Relaxed structures from a DFT study of interstitial Ni at the threading mixed (a+c) dislocation in GaN (P63mc)

They can include metastable forms and reference structures, such as a clean host or a free molecule. Learned potentials proposed many of the starting structures, and made any amorphous part.

The defect in the dipole's cell (Ga336N336Ni), relaxed in r2SCAN with forces of up to 0.14 eV/Å left:
673
Lattice="19.2073 -19.3712 2.4399 18.9034 19.3712 -3.2153 0 0 10.3674" pbc="T T T"
N 21.714 9.216 -1.768
N 16.955 12.013 -1.833
N 23.347 11.993 -1.781
N 20.181 11.986 -1.737
N 15.556 14.894 -1.73
Ga 13.674 10.18 -1.554
N 18.781 14.772 -1.619
N 21.953 14.761 -1.615
Ga 28.037 7.453 -1.505
Ga 26.45 10.165 -1.367
N 20.68 17.54 -1.401
N 17.539 17.592 -1.385
Ga 16.894 10.131 -1.261
Ga 15.342 12.993 -1.275
Ga 24.913 7.422 -1.199
Ga 23.303 10.157 -1.171
Ga 24.945 12.917 -1.176
Ga 26.622 4.709 -1.128
Ga 18.547 7.357 -1.138
Ga 21.757 7.39 -1.083
Ga 20.119 10.135 -1.136
Ga 18.588 12.905 -1.097
Ga 21.787 12.907 -1.071
Ga 20.331 4.617 -0.919
Ga 23.507 4.65 -0.944
Ga 17.229 15.719 -0.942
Ga 20.403 15.677 -0.907
Ga 28.62 2.051 -0.777
Ga 25.448 1.92 -0.708
Ga 19.15 18.465 -0.67
Ga 35.349 0.973 -0.585
Ga 32.168 1.225 -0.589
Ga 19.132 1.829 -0.637
Ga 22.291 1.87 -0.65
Ga 30.368 -0.7 -0.493
Ga 27.305 -0.789 -0.4
N 32.608 4.819 -0.37
N 7.086 4.64 -0.281
Ga 12.851 0.543 -0.131
Ga 34.175 3.771 -0.093
N 10.361 4.577 -0.114
N 8.861 7.391 -0.073
Ga 9.89 0.845 0.033
Ga 6.746 0.916 0.047
Ga 3.586 0.923 0.069
N 10.52 10.201 0.079
N 12.123 7.324 0.215
Ga 16.773 -3.796 0.304
Ga 5.452 3.697 0.269
Ga 8.662 3.667 0.331
N 29.54 4.827 0.265
N 13.728 4.409 0.405
Ga 7.21 6.468 0.447
N 27.974 7.481 0.436
N 13.738 10.169 0.42
Ga 11.934 3.579 0.557
Ga 10.431 6.416 0.634
N 15.334 7.284 0.592
N 26.405 10.187 0.577
Ga 31.188 -6.344 0.713
N 12.198 -4.772 0.722
Ga 31.203 4.19 0.672
N 24.893 7.418 0.747
N 16.927 10.124 0.705
N 15.406 12.983 0.696
Ga 15.389 -6.585 0.826
N 26.596 4.692 0.814
N 18.569 7.333 0.825
N 20.123 10.135 0.821
N 23.283 10.167 0.779
N 24.902 12.949 0.773
N 10.641 -7.437 0.885
N 17.127 4.508 0.921
Ga 29.599 6.632 0.889
N 21.761 7.376 0.871
Ga 12.084 9.208 0.856
N 18.596 12.921 0.864
N 21.765 12.93 0.883
N 20.36 4.584 1.041
N 23.521 4.627 1.007
Ga 13.677 6.293 1.017
N 17.244 15.746 1.02
N 20.379 15.714 1.049
N 33.674 -1.475 1.093
Ga 28.015 9.284 1.065
Ga 13.726 12.032 1.083
N 7.554 -7.388 1.241
Ga 13.838 -4.057 1.18
N 25.502 1.892 1.25
N 28.725 2.013 1.185
Ga 15.285 9.171 1.196
Ga 12.273 -6.582 1.333
N 9.231 -4.666 1.27
Ni 31.031 -3.265 1.325
N 30.564 -1.22 1.344
N 16.006 1.644 1.341
N 19.163 1.785 1.322
N 22.329 1.838 1.308
Ga 26.5 6.535 1.317
Ga 24.881 9.25 1.346
N 19.098 18.509 1.283
Ga 33.324 -3.344 1.445
N 35.406 1.095 1.372
N 32.192 1.338 1.366
Ga 28.192 3.842 1.401
Ga 16.954 6.402 1.403
Ga 18.516 9.2 1.414
Ga 16.955 11.979 1.376
Ga 10.69 -9.238 1.501
N 6.176 -4.608 1.505
N 27.344 -0.787 1.548
Ga 20.19 6.452 1.548
Ga 23.369 6.482 1.519
Ga 21.721 9.225 1.463
Ga 20.174 11.974 1.489
Ga 23.351 11.991 1.452
Ga 15.611 14.796 1.51
N 11.207 -1.984 1.561
N 21.06 -0.959 1.636
N 24.217 -0.915 1.59
Ga 15.595 3.518 1.574
Ga 18.778 14.746 1.609
Ga 21.941 14.746 1.617
N 8.074 -1.849 1.689
N 14.758 -1.362 1.694
N 17.889 -1.052 1.707
Ga 18.805 3.656 1.735
Ga 25.13 3.741 1.676
Ga 9.166 -6.503 1.783
Ga 10.833 -3.82 1.849
N 29.078 -3.472 1.83
N 4.924 -1.83 1.774
Ga 35.276 -0.777 1.826
N 12.833 0.573 1.798
Ga 21.993 3.7 1.759
N 34.133 3.858 1.843
Ga 17.498 17.549 1.846
Ga 20.647 17.518 1.831
N 22.966 -3.708 1.9
N 26.113 -3.669 1.903
Ga 32.172 -0.556 1.948
N 19.838 -3.746 1.995
N 3.616 0.949 2.023
N 6.772 0.943 2.001
N 9.906 0.886 1.983
Ga 23.969 0.956 2.019
Ga 27.172 1.069 1.975
N 23.075 -14.727 2.129
N 24.786 -6.468 2.123
Ga 7.778 -3.706 2.141
Ga 17.663 0.836 2.09
Ga 20.799 0.914 2.058
N 19.906 -14.72 2.205
N 24.824 -11.978 2.242
N 23.255 -9.234 2.24
N 21.6 -6.491 2.161
N 16.752 -3.88 2.24
Ga 14.654 0.582 2.24
Ga 30.495 1.901 2.164
Ga 33.865 2.001 2.162
N 5.477 3.723 2.226
N 21.627 -11.984 2.267
N 20.082 -9.251 2.348
N 26.472 -9.218 2.29
N 28.029 -6.429 2.254
Ga 4.654 -3.689 2.27
Ga 22.693 -1.836 2.346
Ga 25.857 -1.783 2.308
Ga 28.953 -1.662 2.286
N 8.693 3.702 2.294
N 16.784 -14.663 2.407
N 18.471 -11.972 2.436
N 18.459 -6.537 2.357
Ga 19.538 -1.88 2.418
Ga 12.88 -1.396 2.401
Ga 9.716 -0.999 2.387
N 7.231 6.487 2.407
Ga 16.383 -2.032 2.521
Ga 3.385 -0.917 2.511
Ga 6.542 -0.926 2.461
N 11.967 3.602 2.515
N 31.045 3.8 2.496
Ga 19.627 -18.445 2.557
N 16.933 -9.253 2.614
Ga 24.589 -4.59 2.611
N 10.466 6.433 2.6
Ga 21.485 -15.681 2.738
N 31.384 -6.332 2.701
Ga 21.448 -4.625 2.659
Ga 27.807 -4.528 2.682
Ga 11.569 1.706 2.713
Ga 8.397 1.823 2.728
Ga 5.23 1.855 2.722
N 15.345 -11.924 2.756
Ga 23.215 -7.379 2.811
Ga 26.417 -7.344 2.848
N 15.332 -6.557 2.765
Ga 18.366 -4.683 2.841
Ga 2.071 1.856 2.755
N 29.542 6.547 2.828
N 12.122 9.199 2.829
Ga 18.347 -15.674 2.86
Ga 20.062 -12.918 2.947
Ga 23.221 -12.91 2.851
Ga 21.687 -10.157 2.927
Ga 24.862 -10.134 2.892
Ga 20.072 -7.414 2.933
Ga 7.106 4.616 2.941
Ga 32.689 4.678 2.896
Ga 28.079 -10.115 3.016
N 13.785 -9.237 3.012
N 13.719 -3.775 2.998
N 13.738 6.301 2.995
N 27.969 9.246 3.005
Ga 18.546 -10.164 3.115
Ga 29.684 -7.267 3.112
Ga 10.365 4.537 3.098
Ga 8.849 7.379 3.142
N 13.741 12.062 3.057
Ga 16.94 -12.888 3.188
N 12.207 -11.889 3.208
Ga 16.96 -7.437 3.227
N 15.315 9.173 3.168
N 12.211 -6.525 3.272
Ga 15.307 -4.718 3.32
N 28.103 3.738 3.348
N 26.449 6.484 3.261
N 24.855 9.23 3.293
Ga 10.484 10.189 3.287
N 16.975 11.993 3.345
Ga 15.415 -10.133 3.449
N 10.635 -9.204 3.443
Ga 31.682 -4.465 3.37
N 33.388 -3.449 3.406
N 16.981 6.383 3.369
Ga 12.082 7.303 3.424
N 18.533 9.196 3.375
N 21.716 9.214 3.416
N 20.186 11.983 3.447
N 23.348 11.993 3.402
N 15.54 3.524 3.515
Ga 29.67 4.775 3.542
N 20.182 6.428 3.505
N 23.339 6.448 3.47
N 15.556 14.83 3.471
Ga 13.849 -12.77 3.606
N 25.07 3.681 3.623
Ga 13.762 4.423 3.64
Ga 13.683 10.166 3.636
N 18.773 14.768 3.571
N 21.95 14.761 3.571
Ga 13.836 -7.441 3.668
N 9.106 -6.461 3.726
N 18.766 3.624 3.693
N 21.946 3.657 3.713
Ga 28.034 7.457 3.683
N 10.737 -3.735 3.784
N 35.196 -0.767 3.774
Ga 15.299 7.294 3.804
Ga 26.45 10.165 3.818
N 20.663 17.538 3.786
N 17.497 17.573 3.802
Ga 12.265 -10.097 3.872
N 32.146 -0.557 3.878
N 27.09 0.98 3.931
Ga 16.903 10.118 3.924
Ga 15.362 12.937 3.916
Ga 12.349 -4.725 3.969
N 17.616 0.793 4.04
N 20.746 0.864 4.012
N 23.903 0.899 3.975
N 30.321 1.368 3.99
Ga 18.55 7.352 4.047
Ga 24.913 7.423 3.986
Ga 20.122 10.133 4.049
Ga 23.304 10.158 4.013
Ga 24.946 12.917 4.009
Ga 10.709 -7.413 4.13
N 7.712 -3.655 4.086
N 33.859 2.093 4.114
Ga 17.083 4.559 4.135
Ga 26.617 4.712 4.061
Ga 21.759 7.388 4.101
Ga 18.593 12.898 4.088
Ga 21.789 12.906 4.114
N 4.606 -3.647 4.22
N 28.983 -1.76 4.24
N 14.617 0.552 4.173
Ga 23.508 4.647 4.241
N 22.648 -1.889 4.301
N 25.822 -1.842 4.266
Ga 33.564 -1.695 4.306
N 12.826 -1.322 4.336
N 9.657 -0.946 4.346
Ga 20.333 4.615 4.265
Ga 17.209 15.7 4.254
Ga 20.395 15.674 4.281
N 19.489 -1.936 4.372
N 6.484 -0.878 4.416
Ga 28.592 2.066 4.409
N 19.659 -18.405 4.513
Ga 7.58 -7.384 4.482
Ga 9.262 -4.689 4.514
N 16.381 -2.113 4.471
N 3.332 -0.874 4.464
Ga 19.136 1.827 4.546
Ga 22.296 1.866 4.533
Ga 25.454 1.91 4.476
Ga 19.121 18.457 4.513
N 21.41 -4.667 4.609
N 24.597 -4.627 4.568
Ga 35.382 1 4.609
Ga 32.249 1.235 4.648
Ga 15.984 1.72 4.564
N 21.502 -15.654 4.691
Ga 6.171 -4.622 4.742
N 27.885 -4.563 4.661
Ga 30.349 -0.55 4.651
N 11.507 1.79 4.67
N 2.022 1.896 4.708
N 5.186 1.895 4.676
N 8.357 1.87 4.684
N 18.354 -15.618 4.808
N 23.228 -12.892 4.805
N 24.866 -10.129 4.849
N 23.195 -7.394 4.766
N 26.421 -7.357 4.811
N 18.292 -4.743 4.785
Ga 11.155 -2.07 4.796
Ga 24.207 -0.891 4.819
Ga 27.354 -0.82 4.794
N 32.556 4.762 4.825
N 20.052 -12.896 4.896
N 21.67 -10.153 4.877
N 20.025 -7.435 4.88
Ga 8.042 -1.88 4.916
Ga 14.732 -1.28 4.933
Ga 17.873 -0.991 4.929
Ga 21.044 -0.924 4.863
N 7.086 4.639 4.902
N 28.101 -10.118 4.981
Ga 4.895 -1.851 5.005
N 16.9 -12.865 5.13
N 18.505 -10.166 5.059
N 29.713 -7.299 5.078
Ga 22.977 -3.678 5.129
Ga 26.177 -3.637 5.115
Ga 12.853 0.543 5.052
Ga 34.176 3.782 5.099
N 10.361 4.577 5.069
N 8.859 7.386 5.107
N 16.887 -7.475 5.169
Ga 19.838 -3.709 5.229
Ga 9.892 0.845 5.216
Ga 6.748 0.916 5.231
Ga 18.135 -17.473 5.281
Ga 24.78 -6.437 5.35
N 15.189 -4.812 5.257
N 31.341 -4.413 5.275
Ga 29.484 -3.598 5.319
Ga 3.591 0.925 5.253
N 10.514 10.187 5.255
Ga 19.966 -14.744 5.442
Ga 23.114 -14.749 5.359
N 15.348 -10.166 5.39
Ga 21.605 -6.464 5.393
N 12.122 7.322 5.398
N 13.752 -12.857 5.547
Ga 21.659 -11.989 5.501
Ga 24.835 -11.98 5.469
Ga 23.264 -9.218 5.469
Ga 26.462 -9.2 5.513
Ga 28.006 -6.401 5.465
Ga 16.779 -3.796 5.488
Ga 5.453 3.698 5.452
Ga 8.663 3.667 5.515
N 29.56 4.789 5.472
Ga 16.858 -14.709 5.645
Ga 20.109 -9.24 5.585
N 13.759 -7.481 5.607
Ga 18.482 -6.511 5.598
N 13.73 4.409 5.59
Ga 7.209 6.466 5.63
N 27.981 7.468 5.621
N 13.724 10.178 5.61
Ga 18.521 -11.988 5.675
Ga 11.934 3.579 5.74
N 12.2 -10.137 5.811
Ga 10.43 6.415 5.817
N 15.332 7.288 5.777
N 26.407 10.183 5.761
Ga 16.977 -9.268 5.858
Ga 31.279 -6.303 5.885
N 12.2 -4.772 5.906
Ga 31.186 4.048 5.934
N 24.895 7.415 5.931
N 16.922 10.128 5.89
N 15.383 12.969 5.883
Ga 15.397 -11.975 6.004
Ga 15.39 -6.585 6.01
N 26.6 4.683 6.003
N 18.568 7.335 6.01
Ga 12.078 9.206 6.042
N 20.12 10.137 6.005
N 23.283 10.167 5.963
N 18.583 12.92 6.048
N 24.901 12.947 5.957
N 10.642 -7.437 6.069
N 17.126 4.51 6.105
Ga 29.605 6.604 6.077
N 21.762 7.377 6.055
N 21.76 12.93 6.067
N 20.36 4.585 6.225
N 23.521 4.624 6.192
Ga 13.676 6.294 6.201
Ga 28.018 9.274 6.248
N 17.159 15.735 6.207
N 20.349 15.71 6.235
Ga 13.84 -9.267 6.256
N 33.536 -1.661 6.26
Ga 13.694 12.054 6.266
N 7.555 -7.387 6.425
Ga 13.84 -4.057 6.363
N 25.487 1.878 6.433
N 28.651 1.99 6.352
Ga 15.279 9.179 6.379
Ga 12.271 -11.927 6.453
Ga 12.274 -6.582 6.517
N 9.231 -4.666 6.454
Ga 33.198 -3.542 6.508
N 16.005 1.645 6.525
N 19.161 1.785 6.505
N 22.324 1.837 6.491
Ga 26.502 6.528 6.501
Ga 24.881 9.248 6.53
N 19.077 18.502 6.464
N 30.317 -0.571 6.586
N 35.372 1.039 6.565
N 32.242 1.321 6.569
Ga 28.192 3.818 6.605
Ga 16.953 6.404 6.587
Ga 18.513 9.203 6.598
Ga 21.719 9.226 6.646
Ga 16.94 11.985 6.568
Ga 23.348 11.992 6.636
Ga 10.691 -9.237 6.687
N 6.175 -4.608 6.69
N 11.206 -1.985 6.745
N 27.34 -0.842 6.736
Ga 20.189 6.453 6.732
Ga 23.37 6.48 6.703
Ga 20.167 11.978 6.674
Ga 15.47 14.805 6.663
N 21.061 -0.961 6.819
N 24.217 -0.922 6.774
Ga 15.593 3.519 6.757
Ga 18.73 14.748 6.789
Ga 21.924 14.747 6.8
N 8.072 -1.849 6.873
N 14.758 -1.363 6.878
N 17.89 -1.052 6.89
Ga 18.804 3.657 6.918
Ga 21.992 3.7 6.942
Ga 25.13 3.733 6.859
Ga 9.166 -6.503 6.967
Ga 10.833 -3.82 7.033
N 4.918 -1.831 6.959
Ga 35.186 -0.85 6.99
N 12.833 0.572 6.981
N 34.144 3.859 7.032
Ga 17.47 17.544 7.025
Ga 20.634 17.518 7.012
N 22.986 -3.71 7.082
N 26.162 -3.674 7.068
Ga 32.134 -0.622 7.098
N 18.081 -17.436 7.234
N 19.845 -3.747 7.178
N 3.61 0.946 7.208
N 6.77 0.942 7.185
N 9.905 0.885 7.167
Ga 20.795 0.914 7.241
Ga 23.956 0.95 7.204
Ga 27.137 1.031 7.156
Ga 30.339 1.378 7.22
N 23.077 -14.725 7.312
N 21.602 -6.491 7.344
N 24.792 -6.47 7.307
Ga 7.777 -3.706 7.325
N 29.402 -3.574 7.256
Ga 17.662 0.836 7.274
N 19.91 -14.714 7.39
N 24.823 -11.977 7.425
N 23.256 -9.233 7.423
N 28.031 -6.445 7.424
N 16.755 -3.88 7.423
Ga 28.999 -1.684 7.433
Ga 14.653 0.582 7.424
Ga 33.854 2.006 7.367
N 5.474 3.719 7.409
N 21.627 -11.982 7.451
N 20.081 -9.25 7.531
N 26.471 -9.217 7.472
N 18.459 -6.54 7.541
Ga 4.651 -3.689 7.455
Ga 22.691 -1.839 7.528
Ga 25.848 -1.797 7.498
N 8.692 3.7 7.477
N 16.783 -14.657 7.589
N 18.469 -11.97 7.62
Ga 19.537 -1.881 7.6
Ga 12.879 -1.396 7.584
Ga 9.715 -0.999 7.571
Ga 6.538 -0.927 7.645
N 7.225 6.478 7.589
Ga 19.64 -18.441 7.743
Ga 16.383 -2.033 7.704
Ga 3.374 -0.919 7.695
N 11.967 3.601 7.698
N 16.927 -9.259 7.799
Ga 21.457 -4.626 7.84
Ga 24.61 -4.593 7.786
Ga 27.814 -4.538 7.816
N 31.076 3.767 7.756
N 10.465 6.429 7.784
Ga 21.487 -15.679 7.922
N 15.327 -11.943 7.943
N 15.331 -6.56 7.948
N 31.334 -6.328 7.857
Ga 11.569 1.705 7.896
Ga 2.063 1.85 7.939
Ga 8.395 1.821 7.912
Ga 5.227 1.852 7.906
Ga 18.351 -15.663 8.047
Ga 23.221 -12.909 8.035
Ga 23.217 -7.378 7.996
Ga 26.417 -7.345 8.037
Ga 18.369 -4.684 8.024
N 29.543 6.546 8.012
N 12.114 9.196 8.016
Ga 20.063 -12.915 8.131
Ga 21.687 -10.155 8.11
Ga 24.861 -10.134 8.075
Ga 20.073 -7.413 8.117
Ga 7.103 4.61 8.125
Ga 32.682 4.698 8.065
Ga 28.074 -10.123 8.197
N 13.781 -9.241 8.196
N 13.72 -3.776 8.181
N 13.738 6.302 8.179
N 27.968 9.245 8.188
N 13.701 12.093 8.237
Ga 18.544 -10.163 8.299
Ga 29.658 -7.293 8.285
Ga 10.365 4.534 8.282
Ga 8.842 7.366 8.326
Ga 16.937 -12.885 8.373
N 12.2 -11.898 8.39
Ga 16.958 -7.441 8.41
N 26.45 6.483 8.445
N 15.308 9.183 8.35
N 12.21 -6.527 8.456
Ga 15.308 -4.72 8.503
N 33.098 -3.572 8.472
N 28.105 3.725 8.543
N 24.854 9.23 8.476
Ga 10.459 10.162 8.472
Ga 15.407 -10.145 8.632
N 10.635 -9.208 8.627
Ga 31.345 -4.489 8.556
N 16.979 6.387 8.553
Ga 12.081 7.302 8.608
N 18.526 9.203 8.56
N 15.539 3.526 8.698
Ga 29.688 4.752 8.691
N 20.179 6.431 8.689
N 23.338 6.45 8.653
Ga 13.823 -12.81 8.786
N 25.067 3.685 8.805
Ga 13.762 4.424 8.823
Ga 13.835 -7.445 8.852
N 9.106 -6.463 8.91
N 35.144 -0.815 8.932
N 18.764 3.626 8.877
N 21.943 3.66 8.896
N 10.736 -3.736 8.968
N 32.12 -0.612 9.022
Ga 15.296 7.3 8.986
Ga 12.263 -10.108 9.057
N 27.078 0.993 9.117
Ga 12.349 -4.726 9.152
N 17.613 0.794 9.223
N 20.741 0.867 9.195
N 23.896 0.905 9.16
N 30.279 1.246 9.167
Ga 10.708 -7.416 9.313
N 7.709 -3.657 9.27
N 33.824 2.072 9.317
Ga 17.081 4.562 9.317
N 4.596 -3.649 9.405
N 28.88 -1.743 9.37
N 14.615 0.554 9.357
N 22.627 -1.888 9.482
N 25.78 -1.844 9.456
Ga 33.507 -1.728 9.519
N 12.824 -1.322 9.519
N 9.655 -0.947 9.53
N 19.48 -1.935 9.555
N 3.323 -0.876 9.647
N 6.479 -0.879 9.6
N 19.649 -18.415 9.697
Ga 7.58 -7.386 9.666
Ga 9.26 -4.69 9.698
N 24.52 -4.642 9.74
N 16.377 -2.112 9.654
Ga 15.982 1.722 9.747
N 21.382 -4.673 9.789
N 27.629 -4.646 9.752
N 21.499 -15.66 9.875
N 23.179 -7.404 9.949
Ga 6.165 -4.622 9.926
N 11.505 1.79 9.854
N 2.013 1.892 9.892
N 5.182 1.893 9.86
N 8.355 1.87 9.868
N 18.348 -15.638 9.995
N 23.224 -12.898 9.988
N 24.856 -10.141 10.032
N 26.391 -7.383 9.999
N 18.281 -4.745 9.967
Ga 11.153 -2.07 9.979
Ga 21.031 -0.921 10.047
Ga 24.18 -0.885 10.004
N 20.05 -12.903 10.08
N 21.664 -10.159 10.06
N 20.019 -7.438 10.063
Ga 8.039 -1.881 10.1
Ga 14.729 -1.279 10.116
Ga 17.867 -0.989 10.113
N 18.504 -10.167 10.243
N 28.084 -10.142 10.162
Ga 4.889 -1.851 10.188
N 16.905 -12.865 10.314
N 29.649 -7.362 10.254
Ga 22.935 -3.679 10.314
Ga 26.059 -3.647 10.314
Ga 29.06 -3.542 10.289
N 16.885 -7.473 10.352
N 15.185 -4.813 10.44
N 30.793 -4.594 10.357
Ga 19.823 -3.708 10.413
Ga 18.113 -17.501 10.463
Ga 23.11 -14.754 10.543
Ga 24.76 -6.445 10.532
Ga 19.96 -14.754 10.625
N 15.351 -10.159 10.572
Ga 21.596 -6.466 10.577
N 13.763 -12.836 10.723
Ga 21.656 -11.994 10.685
Ga 24.831 -11.988 10.652
Ga 23.258 -9.225 10.653
Ga 26.45 -9.216 10.695
Ga 27.968 -6.414 10.651
Ga 16.863 -14.709 10.831
Ga 20.107 -9.242 10.769
N 13.758 -7.48 10.791
Ga 18.479 -6.51 10.781
Ga 18.523 -11.988 10.859
N 12.2 -10.136 10.996
Ga 16.978 -9.265 11.04
Ga 15.402 -11.968 11.181
Ga 13.841 -9.267 11.439
Ga 12.272 -11.929 11.633
N 18.058 -17.454 12.414
